Relaxed surfaces of TaCoSn (F-43m)

Miller indices refer to the conventional cell with roughly a = 5.9 Å. A slab's termination, or an adsorbate's site, needn't be the most stable one. Unless it was free, the lattice is the bulk crystal's, which may come from another functional.

A (111) slab (5 Co, 5 Sn and 5 Ta atoms), relaxed in r2SCAN with the first 7 atoms held:
15
Lattice="4.1855 0 0 -2.0928 3.6248 0 0 0 30.2787" pbc="T T F"
Co 0 0 11.722
Ta 0 2.417 12.576
Sn 0 0 14.285
Co 0 2.417 15.139
Ta 2.093 1.208 15.994
Sn 0 2.417 17.702
Co 2.093 1.208 18.557
Sn 0 2.417 7.535
Co 2.093 1.208 8.333
Ta 0 0 9.116
Sn 2.093 1.208 10.865
Ta 0 0 19.396
Sn 2.093 1.208 21.122
Co 0 0 22.018
Ta 0 2.417 22.735

A (100) slab (10 Co, 10 Sn and 10 Ta atoms), relaxed in r2SCAN:
30
Lattice="5.9193 0 0 0 5.9193 0 0 0 29.6981" pbc="T T F"
Co 1.48 4.439 7.531
Sn 3.258 0.298 8.682
Sn 5.621 2.662 8.682
Ta 2.583 3.337 9.196
Ta 0.377 5.542 9.196
Co 1.48 1.48 10.387
Co 4.439 4.439 10.386
Ta 0.051 3.01 11.785
Ta 2.909 5.869 11.785
Sn 5.877 0.042 11.959
Sn 3.002 2.917 11.959
Co 1.48 4.439 13.348
Co 4.439 1.48 13.381
Sn 2.957 0 14.849
Ta 5.918 0 14.849
Sn 0.003 2.96 14.849
Ta 2.96 2.96 14.849
Co 4.439 4.439 16.317
Co 1.48 1.48 16.35
Sn 3.002 3.002 17.739
Sn 5.877 5.877 17.739
Ta 2.909 0.051 17.913
Ta 0.051 2.909 17.913
Co 4.439 1.48 19.312
Co 1.48 4.439 19.312
Ta 0.377 0.377 20.502
Ta 2.583 2.583 20.502
Sn 5.621 3.258 21.017
Sn 3.258 5.621 21.017
Co 1.48 1.48 22.167

A (110) slab (7 Co, 7 Sn and 7 Ta atoms), relaxed in r2SCAN:
21
Lattice="4.1855 0 0 0 5.9193 0 0 0 27.4566" pbc="T T F"
Sn 0 3.083 7.222
Ta 0 0.053 7.606
Co 2.093 1.451 7.589
Ta 2.093 2.902 9.468
Co 0 4.459 9.509
Sn 2.093 5.867 9.608
Sn 0 2.956 11.609
Co 2.093 1.458 11.65
Ta 0 5.916 11.657
Ta 2.093 2.939 13.728
Co 0 4.425 13.728
Sn 2.093 5.895 13.728
Co 2.093 1.458 15.806
Sn 0 2.956 15.848
Ta 0 5.916 15.8
Sn 2.093 5.867 17.848
Co 0 4.459 17.948
Ta 2.093 2.902 17.988
Ta 0 0.053 19.85
Co 2.093 1.451 19.867
Sn 0 3.083 20.235

A (331) slab (10 Co, 10 Sn and 10 Ta atoms), relaxed in r2SCAN with the first 12 atoms held:
30
Lattice="4.1855 0 0 2.0928 9.1222 0 0 0 27.8007" pbc="T T F"
Sn 4.186 3.841 11.524
Co 2.093 2.401 11.863
Ta 4.186 0.96 12.203
Sn 2.093 7.202 12.882
Co 4.186 5.761 13.221
Ta 2.093 4.321 13.561
Sn 2.093 1.44 14.24
Co 0 0 14.579
Ta 4.186 7.682 14.919
Sn 4.186 4.801 15.598
Co 2.093 3.361 15.937
Ta 4.186 1.92 16.277
Sn 4.186 2.749 7.525
Co 2.093 1.361 7.912
Ta 2.093 9.053 8.273
Sn 2.093 6.219 8.635
Co 4.186 4.768 9.161
Ta 2.093 3.374 9.425
Sn 2.093 0.475 10.226
Co 2.092 8.165 10.485
Ta 4.185 6.689 10.793
Sn 2.093 8.155 16.964
Co 4.186 6.743 17.339
Ta 2.093 5.259 17.679
Sn 2.093 2.316 18.261
Co 4.186 0.941 18.684
Ta 4.186 8.604 18.964
Co 2.093 4.208 19.878
Sn 4.185 5.837 19.854
Ta 4.186 2.912 20.16

A (210) slab (20 Co, 20 Sn and 20 Ta atoms), relaxed in r2SCAN:
60
Lattice="5.9193 0 0 0 13.2359 0 0 0 28.1359" pbc="T T F"
Co 4.321 1.919 7.614
Sn 2.726 13.119 7.91
Sn 5.796 6.567 7.952
Ta 5.764 0.102 8.342
Ta 2.912 6.703 8.335
Co 1.615 4.728 8.866
Co 4.483 11.307 8.882
Sn 0.061 2.781 9.345
Sn 2.93 9.346 9.281
Ta 3.003 2.583 9.457
Ta 5.917 9.196 9.465
Co 1.429 0.669 10.108
Co 4.417 7.302 10.119
Ta 0.075 5.315 10.728
Ta 3.011 11.931 10.705
Sn 3.044 5.267 10.822
Sn 0.054 11.872 10.81
Co 4.482 3.291 11.42
Co 1.492 9.895 11.394
Ta 0.003 1.336 12.07
Sn 2.964 1.317 12.086
Sn 0.011 7.937 12.094
Ta 2.966 7.96 12.075
Co 1.513 5.968 12.74
Co 4.46 12.578 12.75
Sn 0.031 3.978 13.4
Ta 2.987 3.961 13.416
Ta 0.016 10.584 13.418
Sn 2.973 10.595 13.389
Co 1.495 1.983 14.07
Co 4.455 8.606 14.066
Ta 2.975 0.005 14.718
Ta 0.027 6.628 14.72
Sn 2.991 6.611 14.736
Sn 0.013 13.229 14.747
Co 4.472 4.621 15.396
Co 1.5 11.246 15.386
Sn 2.97 2.651 16.042
Sn 0.004 9.272 16.05
Ta 0.007 2.629 16.061
Ta 2.963 9.253 16.066
Co 4.451 0.694 16.742
Co 1.523 7.298 16.716
Sn 0.085 5.322 17.313
Sn 3.014 11.953 17.326
Ta 3.035 5.274 17.407
Ta 0.051 11.893 17.431
Co 1.457 3.286 18.016
Co 4.388 9.92 18.027
Ta 2.957 1.392 18.671
Ta 0.043 8.005 18.679
Sn 3.021 7.807 18.79
Sn 5.889 1.242 18.855
Co 4.574 5.861 19.27
Co 1.523 12.517 19.254
Ta 5.872 3.885 19.801
Ta 2.804 10.487 19.794
Sn 2.837 4.021 20.184
Sn 5.685 10.706 20.226
Co 1.362 8.669 20.522
